Relaxed surfaces of GaCl3 (Cmce)

Miller indices refer to the conventional cell with roughly a = 15.9 Å, b = 5.2 Å, c = 10.3 Å. A slab's termination, or an adsorbate's site, needn't be the most stable one. Unless it was free, the lattice is the bulk crystal's, which may come from another functional.

A (112) slab (36 Cl and 12 Ga atoms), relaxed in r2SCAN+rVV10:
48
Lattice="8.3389 0 0 3.2704 14.3836 0 0 0 24.6912" pbc="T T F"
Cl 4.797 14.161 6.9
Cl 8.411 13.46 6.972
Cl 2.009 3.34 7.159
Ga 6.521 13.475 7.925
Cl 7.097 2.092 8.059
Cl 7.867 5.758 8.096
Cl 8.683 9.472 8.178
Ga 8.374 3.736 8.373
Ga 3.116 3.147 9.126
Cl 4.547 4.671 9.341
Cl 5.372 8.267 9.364
Cl 3.734 1.099 9.506
Cl 6.181 12.07 9.49
Ga 9.242 9.313 10.199
Cl 1.228 3.513 10.356
Cl 2.076 7.338 10.519
Cl 2.832 10.544 10.556
Cl 3.652 14.293 10.74
Ga 3.989 8.575 10.921
Cl 6.331 2.442 11.72
Cl 7.135 5.941 11.713
Cl 8.75 13.184 11.657
Cl 7.951 9.616 11.851
Ga 6.821 0.403 11.973
Ga 4.788 13.98 12.718
Cl 3.658 4.768 12.84
Cl 2.859 1.2 13.034
Cl 4.475 8.443 12.978
Cl 5.278 11.942 12.971
Ga 7.62 5.809 13.77
Cl 7.957 0.09 13.951
Cl 8.778 3.839 14.135
Cl 9.534 7.046 14.172
Cl 10.381 10.871 14.335
Ga 2.368 5.071 14.492
Cl 5.429 2.314 15.201
Cl 7.875 13.284 15.185
Cl 6.237 6.117 15.328
Cl 7.062 9.713 15.35
Ga 8.494 11.236 15.565
Ga 3.235 10.648 16.318
Cl 2.926 4.912 16.513
Cl 3.742 8.626 16.595
Cl 4.512 12.292 16.632
Ga 5.088 0.908 16.766
Cl 9.6 11.044 17.532
Cl 3.198 0.924 17.72
Cl 6.812 0.223 17.792

A (312) slab (48 Cl and 16 Ga atoms), relaxed in r2SCAN+rVV10:
64
Lattice="11.1391 0 0 -3.7943 12.7922 0 0 0 26.1409" pbc="T T F"
Cl 4.409 4.326 6.851
Cl 8.044 3.907 7.097
Cl 6.697 7.22 7.088
Cl -2.766 10.419 7.128
Cl 5.334 12.492 7.125
Cl 5.803 1.054 7.185
Ga 6.163 5.238 7.553
Ga 3.538 12.776 8.21
Ga -2.964 10.37 9.221
Ga 8.394 3.74 9.333
Cl 2.885 11.403 9.702
Cl 6.457 4.837 9.829
Cl 0.924 1.544 9.953
Cl 8.191 1.669 9.965
Cl -1.048 4.812 9.954
Cl 4.635 7.999 10.029
Cl 8.524 8.233 10.039
Cl 2.682 4.824 10.098
Cl 0.961 8.047 10.058
Cl -0.975 11.096 10.149
Cl 4.463 1.673 10.278
Cl 6.552 11.195 10.299
Ga 2.478 2.798 10.652
Ga -0.661 8.979 11.025
Ga 4.387 8.165 12.121
Ga 4.776 1.51 12.551
Cl 2.783 2.622 12.931
Cl 10.198 2.668 13
Cl 0.84 5.845 13.024
Cl 4.603 12.216 13.044
Cl 6.414 2.731 13.097
Cl 8.227 5.79 13.051
Cl 4.651 6.067 13.055
Cl 6.366 8.88 13.086
Cl -0.962 9.103 13.117
Cl 2.79 9.157 13.09
Cl 0.819 12.279 13.141
Cl -2.905 12.325 13.209
Ga 10.035 0.645 13.59
Ga 6.63 6.782 14.02
Ga 0.539 5.968 15.116
Ga -2.599 12.15 15.489
Cl 4.466 3.752 15.842
Cl 10.348 0.482 15.863
Cl 0.853 3.851 15.992
Cl -2.804 10.124 16.043
Cl 2.494 6.714 16.102
Cl -1.083 6.9 16.083
Cl 6.382 6.948 16.111
Cl 6.621 0.486 16.176
Cl 2.749 0.611 16.188
Cl 0.926 10.135 16.187
Cl 4.56 10.11 16.312
Cl 8.132 3.544 16.439
Ga 2.624 11.207 16.808
Ga 2.842 4.578 16.92
Ga 7.48 2.171 17.931
Ga 4.854 9.71 18.588
Cl 9.008 1.102 18.955
Cl 5.683 2.456 19.016
Cl 2.644 4.528 19.013
Cl 2.974 11.04 19.043
Cl 4.32 7.727 19.053
Cl 6.609 10.621 19.29

A (201) slab (24 Cl and 8 Ga atoms), relaxed in r2SCAN+rVV10:
32
Lattice="5.2222 0 0 2.6111 13.085 0 0 0 26.0469" pbc="T T F"
Cl 3.859 12.568 6.935
Cl 1.489 3.18 7.426
Cl 1.417 6.783 7.954
Ga 2.203 4.892 8.419
Cl 6.528 10.488 8.642
Ga 2.614 12.146 8.583
Cl 4.079 0.989 9.153
Cl 3.884 4.692 9.687
Cl 3.917 8.462 10.132
Cl 3.803 12.22 10.562
Ga 5.223 1.032 11.149
Cl 1.307 2.697 11.19
Ga 5.216 7.977 11.719
Cl 1.293 6.303 11.756
Cl 6.39 9.873 12.327
Cl 3.921 0.511 12.731
Cl 3.912 4.282 13.316
Cl 4.054 8.006 13.72
Ga 5.228 9.901 14.328
Cl 3.929 11.575 14.291
Cl 1.305 2.096 14.857
Ga 2.61 3.761 14.898
Cl 1.419 5.658 15.484
Cl 6.527 9.416 15.915
Cl 3.949 0.101 16.36
Cl 3.754 3.804 16.893
Cl 3.917 7.391 17.405
Ga 2.608 5.732 17.464
Ga 3.019 12.986 17.627
Cl 3.805 11.095 18.093
Cl 1.122 1.613 18.621
Cl 1.363 5.31 19.112

A (311) slab (48 Cl and 16 Ga atoms), relaxed in r2SCAN+rVV10:
64
Lattice="11.1391 0 0 3.6724 11.0582 0 0 0 27.1567" pbc="T T F"
Cl 8.209 7.883 7.009
Cl 12.001 7.928 6.952
Cl 4.509 7.748 7.065
Cl 10.155 4.663 7.747
Cl 6.39 4.645 7.886
Ga 13.821 8.312 7.932
Cl 2.655 4.698 8.007
Ga 11.952 3.695 8.251
Cl 0.809 1.626 8.663
Cl 4.643 1.482 8.773
Cl 8.209 1.682 8.915
Ga 6.22 2.87 9.008
Ga 8.045 8.455 9.026
Cl 13.803 9.574 9.629
Cl 10.039 9.41 9.729
Cl 6.444 9.608 9.787
Cl 8.402 6.64 10.425
Cl 4.578 6.44 10.542
Cl 12.007 6.453 10.566
Ga 8.532 2.116 11.154
Cl 6.563 3.332 11.247
Ga 10.347 7.637 11.157
Cl 2.746 3.418 11.423
Cl 10.154 3.455 11.413
Cl 8.297 0.316 12.234
Cl 0.893 0.278 12.284
Cl 4.495 0.42 12.415
Ga 2.516 1.61 12.5
Ga 4.354 7.177 12.513
Cl 10.101 8.345 13.136
Cl 6.335 8.151 13.196
Cl 13.884 8.358 13.2
Cl 8.272 5.194 13.956
Cl 12.055 5.207 14.021
Cl 4.682 5.401 13.961
Ga 6.663 6.374 14.644
Ga 4.829 0.883 14.656
Cl 2.85 2.073 14.741
Cl 6.452 2.215 14.873
Cl 10.187 2.178 14.922
Cl 8.271 10.134 15.734
Cl 12.003 10.096 15.744
Cl 4.454 10.22 15.909
Ga 9.952 0.378 16.002
Ga 11.81 5.914 15.999
Cl 6.439 7.111 16.615
Cl 10.149 7.098 16.59
Cl 2.615 6.911 16.731
Cl 4.573 3.943 17.369
Cl 12.117 4.141 17.428
Cl 8.353 3.978 17.527
Ga 2.972 5.096 18.131
Ga 4.797 10.682 18.148
Cl 10.275 0.811 18.241
Cl 2.701 1.011 18.384
Cl 6.536 0.867 18.494
Ga 10.205 9.856 18.906
Cl 8.362 8.854 19.15
Ga 8.336 5.24 19.225
Cl 4.627 8.906 19.27
Cl 12.001 8.888 19.409
Cl 2.808 5.669 20.147
Cl 6.508 5.803 20.092
Cl 10.156 5.623 20.205

A (001) slab (36 Cl and 12 Ga atoms), relaxed in r2SCAN+rVV10 with the first 16 atoms held:
48
Lattice="5.2222 0 0 2.6111 7.9195 0 0 0 42.6872" pbc="T T F"
Cl 1.287 2.616 17.386
Cl 3.898 5.304 17.386
Cl 3.782 0 17.555
Ga 2.611 1.637 18.74
Ga 5.222 6.282 18.74
Cl 1.44 0 19.924
Cl 3.935 2.616 20.093
Cl 6.546 5.304 20.093
Cl 1.324 2.616 22.594
Cl 3.935 5.304 22.594
Cl 4.052 0 22.763
Ga 5.222 1.637 23.948
Ga 2.611 6.282 23.948
Cl 1.171 0 25.132
Cl 3.898 2.616 25.301
Cl 6.51 5.304 25.301
Cl 1.336 2.593 7.009
Cl 3.947 5.326 7.009
Cl 3.797 0 7.241
Ga 2.611 1.623 8.383
Ga 5.222 6.296 8.383
Cl 1.449 0 9.554
Cl 3.909 2.615 9.724
Cl 6.52 5.304 9.724
Cl 1.303 2.605 12.222
Cl 3.915 5.314 12.222
Cl 4.055 0 12.386
Ga 5.213 1.625 13.556
Ga 2.602 6.294 13.556
Cl 1.149 0 14.727
Cl 3.902 2.607 14.89
Cl 6.513 5.313 14.89
Cl 1.291 2.607 27.797
Cl 3.902 5.313 27.797
Cl 3.76 0 27.96
Ga 2.602 1.625 29.131
Ga 5.213 6.294 29.131
Cl 1.444 0 30.301
Cl 3.915 2.605 30.465
Cl 6.526 5.314 30.465
Cl 1.298 2.615 32.963
Cl 3.909 5.304 32.963
Cl 4.06 0 33.134
Ga 5.222 1.623 34.304
Ga 2.611 6.296 34.304
Cl 1.186 0 35.446
Cl 3.947 2.593 35.678
Cl 6.558 5.326 35.678

A (100) slab (36 Cl and 12 Ga atoms), relaxed in r2SCAN+rVV10 with the first 16 atoms held:
48
Lattice="5.2222 0 0 0 10.4163 0 0 0 35.0106" pbc="T T F"
Cl 1.324 1.353 14.89
Cl 3.935 3.855 14.89
Cl 1.287 6.561 14.89
Cl 3.898 9.063 14.89
Ga 0 0 15.868
Ga 2.611 5.208 15.868
Cl 4.052 1.185 17.505
Cl 1.44 4.024 17.505
Cl 3.782 6.393 17.505
Cl 1.171 9.232 17.505
Ga 0 0 19.142
Ga 2.611 5.208 19.142
Cl 1.324 1.353 20.121
Cl 3.935 3.855 20.121
Cl 1.287 6.561 20.121
Cl 3.898 9.063 20.121
Cl 3.908 1.334 7.002
Cl 1.297 3.874 7.002
Cl 3.925 6.542 7.002
Cl 1.314 9.082 7.002
Ga 2.611 0 8.001
Ga 0 5.208 8.001
Cl 1.45 1.172 9.621
Cl 4.061 4.037 9.621
Cl 1.161 6.38 9.621
Cl 3.772 9.245 9.621
Ga 2.611 0 11.241
Ga 0 5.208 11.241
Cl 3.92 1.346 12.212
Cl 1.309 3.862 12.212
Cl 3.914 6.554 12.212
Cl 1.302 9.071 12.212
Cl 3.92 1.346 22.799
Cl 1.309 3.862 22.799
Cl 3.914 6.554 22.799
Cl 1.302 9.071 22.799
Ga 2.611 0 23.769
Ga 0 5.208 23.769
Cl 1.45 1.172 25.39
Cl 4.061 4.037 25.39
Cl 1.161 6.38 25.39
Cl 3.772 9.245 25.39
Ga 2.611 0 27.01
Ga 0 5.208 27.01
Cl 3.908 1.334 28.008
Cl 1.297 3.874 28.008
Cl 3.925 6.542 28.008
Cl 1.314 9.082 28.008
